Relaxed structures from a DFT study of the aqueous cleavage of the Sn-O bond of Sn(OH)3-OSn(OH)3 (a cluster model of SnO2) by water; 2 further explicit waters, hydrolysis

They can include metastable forms and fragments. Learned potentials proposed many of the starting structures.

The reactants' complex (12 H, 10 O and 2 Sn atoms, singlet), relaxed in B3LYP-D4 in a continuum of water:
24
pbc="F F F"
O -0.597 1.214 -1.945
Sn -1.047 1.781 -0.06
O -2.694 2.787 -0.688
O -1.997 0.387 1.056
O 0.72 0.665 0.403
Sn 1.362 -1.355 0.173
O 3.077 -0.778 -0.731
O 0.323 -1.186 -1.77
O 1.967 -1.433 2.106
O -0.645 -1.802 0.984
O 1.498 -3.304 -0.339
O -0.118 3.268 0.898
H -1.314 1.419 -2.569
H -3.136 3.234 0.051
H -2.959 0.403 0.922
H 3.163 0.188 -0.721
H -0.075 -0.267 -1.951
H 2.914 -1.229 2.162
H -1.112 -2.508 0.507
H -1.269 -0.997 1.022
H 1.247 1.101 1.093
H -0.393 -1.831 -1.893
H 1.737 -3.835 0.438
H -0.65 4.08 0.853

The products' complex (12 H, 10 O and 2 Sn atoms, singlet), relaxed in B3LYP-D4 in a continuum of water:
24
pbc="F F F"
O 2.186 0.053 -0.245
Sn 1.168 -0.304 -1.947
O 2.215 -1.926 -2.568
O -0.619 -1.164 -1.631
O 0.192 1.576 -1.369
Sn -1.273 0.072 1.999
O -1.062 -1.651 1.039
O -1.087 1.731 0.852
O -3.294 0.152 2.197
O 0.955 0.182 2.031
O -0.975 0.18 3.968
O 1.529 0.727 -3.615
H 2.917 -0.58 -0.146
H 2.181 -2.642 -1.913
H -0.642 -2.046 -2.039
H -0.895 -1.481 0.077
H -1.956 2.133 0.689
H -3.732 -0.058 1.356
H 1.312 0.958 2.494
H 1.422 0.142 1.129
H -0.324 1.611 -0.485
H -0.396 1.941 -2.051
H -1.828 0.225 4.429
H 2.007 0.17 -4.251
